Relaxed structures: Fd-3m C(110) on Pbam PbZrO3(100)

11 cells of C(110) on 1 of PbZrO3(100), with [3-3-2] along [001]; the film is strained by +0.0% and −1.8% in the plane and +0.2% along its normal. The learned potential PET-MAD placed the film on the substrate, for up to three pairs of terminations. DFT then relaxed up to 6 Å on each side of the interface, with the rest of the substrate held and the rest of the film rigid, and the same atoms of each slab alone.

The interface (C242H22O84Pb28Zr28), relaxed in r2SCAN+rVV10:
404
Lattice="8.193 0 0 0 11.8044 0 0 0 50.4" pbc="T T F"
O 0.012 1.425 6.929
O 4.096 1.377 6.993
Zr 2.069 1.296 7.544
Zr 6.126 1.264 7.532
Pb 8.155 4.048 7.687
Pb 4.178 4.566 7.747
Pb 8.129 7.485 8.393
O 6.296 2.93 8.511
O 1.898 2.95 8.556
O 2.515 5.718 8.73
O 5.843 5.673 8.709
O 2.061 11.709 8.82
O 6.102 11.785 8.907
O 6.601 8.797 9.013
O 1.728 8.575 9.238
O 0.02 4.567 9.907
Pb 3.655 7.378 9.88
O 4.118 3.993 10.127
Zr 6.157 10.19 10.293
Zr 1.995 10.26 10.313
Zr 2.071 4.438 10.353
Zr 6.132 4.52 10.38
O 4.073 9.98 10.467
Pb 8.167 1.464 10.628
Pb 4.146 1.39 10.67
O 8.188 10.736 10.739
O 6.383 2.796 11.574
O 1.809 2.853 11.625
O 2.296 5.982 11.667
O 2.432 0.032 11.783
O 5.747 0.02 11.799
O 5.976 5.851 11.84
O 6.354 9.026 12.041
O 1.865 9.049 12.075
O 0 1.11 12.966
Pb 0 10.284 13.022
Pb 4.096 10.354 12.979
O 4.096 1.858 13.109
Zr 2.051 7.371 13.21
Zr 6.142 7.371 13.21
Zr 2.051 1.469 13.31
Zr 6.142 1.469 13.31
O 4.096 7.76 13.412
Pb 0 4.382 13.499
Pb 4.096 4.452 13.542
O 0 7.013 13.555
O 1.786 3.086 14.549
O 6.407 3.086 14.549
O 2.232 0 14.731
O 5.961 0 14.731
O 2.439 5.902 14.731
O 5.754 5.902 14.731
O 1.786 8.718 14.912
O 6.407 8.718 14.912
O 0 4.792 15.906
Pb 4.096 7.352 15.919
O 4.096 4.045 16.049
Pb 0 7.422 15.962
Zr 2.051 10.335 16.151
Zr 6.142 10.335 16.151
Zr 2.051 4.433 16.251
Zr 6.142 4.433 16.251
Pb 0 1.52 16.439
O 4.096 9.947 16.352
Pb 4.096 1.45 16.482
O 0 10.694 16.495
O 1.786 2.816 17.489
O 6.407 2.816 17.489
O 2.439 0 17.671
O 5.754 0 17.671
O 2.232 5.902 17.671
O 5.961 5.902 17.671
O 1.786 8.989 17.852
O 6.407 8.989 17.852
O 0 1.11 18.847
Pb 0 10.284 18.902
Pb 4.096 10.354 18.859
O 4.096 1.858 18.989
Zr 2.051 7.371 19.091
Zr 6.142 7.371 19.091
Zr 2.051 1.469 19.191
Zr 6.142 1.469 19.191
O 4.096 7.76 19.293
Pb 0 4.382 19.38
Pb 4.096 4.452 19.422
O 0 7.013 19.435
O 1.786 3.086 20.429
O 6.407 3.086 20.429
O 2.232 0 20.611
O 5.961 0 20.611
O 2.439 5.902 20.611
O 5.754 5.902 20.611
O 1.786 8.718 20.793
O 6.407 8.718 20.793
O 0 4.792 21.787
Pb 0 7.422 21.843
Pb 4.096 7.352 21.8
O 4.096 4.045 21.93
Zr 2.051 10.335 22.031
Zr 6.142 10.335 22.031
Zr 2.051 4.433 22.131
Zr 6.142 4.433 22.131
O 4.096 9.947 22.233
Pb 4.031 1.456 22.421
Pb 8.144 1.54 22.364
O 0 10.619 22.406
O 1.802 2.772 23.304
O 6.453 2.888 23.45
O 6.084 5.985 23.48
O 5.721 11.803 23.539
O 2.26 5.827 23.648
O 2.431 11.779 23.563
O 1.888 9.012 23.748
O 6.346 9.064 23.795
O 8.149 1.05 24.68
Pb 8.19 10.245 24.74
Pb 4.118 10.375 24.654
O 4.035 1.831 24.871
Zr 6.146 7.346 24.913
Zr 2.052 7.368 24.975
Zr 1.948 1.453 25.105
Zr 6.086 1.522 25.156
O 4.146 7.632 25.161
O 0.037 7.539 25.325
Pb 3.494 4.312 25.534
Pb 7.879 4.319 25.5
O 1.719 3.149 26.122
O 6.5 2.946 26.39
O 5.969 11.763 26.54
O 2.103 0.033 26.573
O 2.24 6.03 26.565
O 6.3 6.095 26.579
O 2.2 8.8 26.794
O 6.296 8.852 26.906
Pb 4.044 7.105 27.489
Pb 7.925 7.272 27.618
Zr 2.078 10.408 27.864
Zr 6.173 10.495 27.953
O 4.159 10.315 28.715
O 0 10.503 28.708
C 6.159 0.122 30.036
C 0.242 9.906 29.984
C 3.885 10.929 29.958
C 6.165 8.88 30.108
C 1.717 9.736 30.114
C 2.418 11.055 30.111
C 0.2 1.208 30.247
C 7 1.296 30.227
C 4.643 3.365 30.245
C 5.463 4.545 30.238
C 7.69 5.64 30.231
C 7.574 8.739 30.231
C 4.755 0.252 30.256
C 2.423 2.272 30.253
C 1.027 2.375 30.257
C 3.247 3.446 30.26
C 6.862 4.467 30.255
C 0.899 5.554 30.266
C 3.118 6.633 30.264
C 1.719 6.728 30.272
C 5.334 7.716 30.254
C 3.937 7.809 30.305
C 2.094 0.035 31.338
C 0.62 0.263 31.305
C 2.845 1.34 31.326
C 6.55 2.223 31.3
C 5.081 2.428 31.306
C 0.578 3.318 31.302
C 7.303 3.523 31.301
C 2.804 4.396 31.306
C 1.338 4.609 31.308
C 5.029 5.479 31.308
C 3.562 5.688 31.315
C 7.253 6.571 31.312
C 5.784 6.776 31.313
C 1.292 7.663 31.336
C 8.011 7.88 31.34
C 3.514 8.757 31.329
C 5.772 9.779 31.316
C 4.298 10.038 31.34
C 8.03 10.787 31.315
C 6.55 11.055 31.32
C 4.322 1.118 31.351
C 2.041 8.97 31.351
C 6.178 0.073 32.601
C 4.69 0.338 32.631
C 0.215 1.135 32.604
C 6.926 1.408 32.602
C 2.448 2.211 32.603
C 0.959 2.479 32.599
C 4.681 3.289 32.6
C 3.191 3.554 32.601
C 6.91 4.371 32.6
C 5.421 4.635 32.599
C 0.947 5.448 32.604
C 7.65 5.717 32.598
C 3.178 6.525 32.604
C 1.688 6.791 32.608
C 5.407 7.601 32.606
C 3.924 7.872 32.616
C 7.639 8.674 32.621
C 6.153 8.939 32.603
C 1.691 9.743 32.62
C 0.198 9.999 32.6
C 3.935 10.82 32.607
C 2.44 11.073 32.618
C 2.069 0.077 33.863
C 0.578 0.346 33.863
C 4.303 1.15 33.863
C 2.812 1.419 33.863
C 6.538 2.223 33.863
C 5.047 2.492 33.863
C 0.579 3.296 33.863
C 7.281 3.565 33.863
C 2.814 4.37 33.863
C 1.323 4.638 33.863
C 5.048 5.443 33.863
C 3.557 5.711 33.863
C 7.283 6.516 33.863
C 5.792 6.785 33.863
C 1.324 7.589 33.863
C 8.026 7.858 33.863
C 3.558 8.662 33.863
C 2.068 8.931 33.863
C 5.793 9.735 33.863
C 4.302 10.004 33.863
C 8.027 10.808 33.863
C 6.536 11.077 33.863
C 6.165 0.077 35.123
C 4.674 0.346 35.123
C 0.207 1.15 35.123
C 6.909 1.419 35.123
C 2.441 2.223 35.123
C 0.95 2.492 35.123
C 4.676 3.296 35.123
C 3.185 3.565 35.123
C 6.91 4.37 35.123
C 5.419 4.638 35.123
C 0.952 5.443 35.123
C 7.654 5.711 35.123
C 3.186 6.516 35.123
C 1.695 6.785 35.123
C 5.421 7.589 35.123
C 3.929 7.858 35.123
C 7.655 8.662 35.123
C 6.164 8.931 35.123
C 1.696 9.735 35.123
C 0.205 10.004 35.123
C 3.931 10.808 35.123
C 2.44 11.077 35.123
C 2.069 0.077 36.384
C 0.578 0.346 36.384
C 4.303 1.15 36.384
C 2.812 1.419 36.384
C 6.538 2.223 36.384
C 5.047 2.492 36.384
C 0.579 3.296 36.384
C 7.281 3.565 36.384
C 2.814 4.37 36.384
C 1.323 4.638 36.384
C 5.048 5.443 36.384
C 3.557 5.711 36.384
C 7.283 6.516 36.384
C 5.792 6.785 36.384
C 1.324 7.589 36.384
C 8.026 7.858 36.384
C 3.558 8.662 36.384
C 2.068 8.931 36.384
C 5.793 9.735 36.384
C 4.302 10.004 36.384
C 8.027 10.808 36.384
C 6.536 11.077 36.384
C 6.165 0.077 37.645
C 4.674 0.346 37.644
C 0.207 1.15 37.645
C 6.909 1.419 37.644
C 2.441 2.223 37.645
C 0.95 2.492 37.644
C 4.676 3.296 37.645
C 3.185 3.565 37.644
C 6.91 4.37 37.645
C 5.419 4.638 37.644
C 0.952 5.443 37.645
C 7.654 5.711 37.644
C 3.186 6.516 37.645
C 1.695 6.785 37.644
C 5.421 7.589 37.645
C 3.929 7.858 37.644
C 7.655 8.662 37.645
C 6.164 8.931 37.644
C 1.696 9.735 37.645
C 0.205 10.004 37.644
C 3.931 10.808 37.645
C 2.44 11.077 37.644
C 2.069 0.077 38.905
C 0.578 0.346 38.905
C 4.303 1.15 38.905
C 2.812 1.419 38.905
C 6.538 2.223 38.905
C 5.047 2.492 38.905
C 0.579 3.296 38.905
C 7.281 3.565 38.905
C 2.814 4.37 38.905
C 1.323 4.638 38.905
C 5.048 5.443 38.905
C 3.557 5.711 38.905
C 7.283 6.516 38.905
C 5.792 6.785 38.905
C 1.324 7.589 38.905
C 8.026 7.858 38.905
C 3.558 8.662 38.905
C 2.068 8.931 38.905
C 5.793 9.735 38.905
C 4.302 10.004 38.905
C 8.027 10.808 38.905
C 6.536 11.077 38.905
C 6.165 0.077 40.16
C 4.674 0.346 40.16
C 0.207 1.15 40.16
C 6.909 1.419 40.16
C 2.441 2.223 40.16
C 0.95 2.492 40.16
C 4.676 3.296 40.16
C 3.184 3.565 40.16
C 6.91 4.369 40.16
C 5.419 4.638 40.16
C 0.952 5.442 40.16
C 7.653 5.712 40.16
C 3.186 6.516 40.16
C 1.695 6.785 40.16
C 5.421 7.589 40.16
C 3.929 7.858 40.16
C 7.655 8.662 40.16
C 6.164 8.931 40.16
C 1.697 9.735 40.16
C 0.205 10.004 40.16
C 3.931 10.808 40.16
C 2.44 11.077 40.16
C 2.068 0.08 41.417
C 0.579 0.343 41.416
C 4.303 1.153 41.417
C 2.813 1.417 41.416
C 6.537 2.226 41.417
C 5.048 2.49 41.416
C 0.578 3.299 41.417
C 7.282 3.563 41.416
C 2.813 4.372 41.417
C 1.324 4.636 41.416
C 5.047 5.445 41.417
C 3.558 5.709 41.416
C 7.282 6.518 41.417
C 5.793 6.782 41.416
C 1.323 7.592 41.417
C 8.027 7.855 41.416
C 3.558 8.665 41.417
C 2.068 8.928 41.416
C 5.792 9.738 41.417
C 4.303 10.002 41.416
C 8.027 10.811 41.417
C 6.537 11.075 41.416
C 6.161 0.093 42.647
C 4.679 0.33 42.647
C 0.203 1.167 42.647
C 6.914 1.403 42.647
C 2.437 2.24 42.647
C 0.955 2.476 42.647
C 4.671 3.313 42.647
C 3.19 3.549 42.647
C 6.906 4.386 42.647
C 5.424 4.622 42.647
C 0.947 5.459 42.647
C 7.659 5.696 42.647
C 3.182 6.532 42.647
C 1.7 6.769 42.647
C 5.416 7.605 42.647
C 3.934 7.842 42.647
C 7.651 8.678 42.647
C 6.169 8.915 42.647
C 1.692 9.752 42.647
C 0.21 9.988 42.647
C 3.927 10.825 42.647
C 2.445 11.061 42.647
H 0.466 0.626 43.557
H 4.419 0.872 43.557
H 2.7 1.699 43.557
H 6.653 1.945 43.557
H 4.934 2.772 43.557
H 0.695 3.018 43.557
H 7.169 3.845 43.557
H 2.929 4.091 43.557
H 1.21 4.918 43.557
H 5.164 5.164 43.557
H 3.445 5.991 43.557
H 7.398 6.237 43.557
H 5.679 7.064 43.557
H 1.44 7.31 43.557
H 7.914 8.137 43.557
H 3.674 8.383 43.557
H 1.955 9.211 43.557
H 5.909 9.457 43.557
H 4.189 10.284 43.557
H 8.143 10.53 43.557
H 6.424 11.357 43.557
H 2.184 11.603 43.557
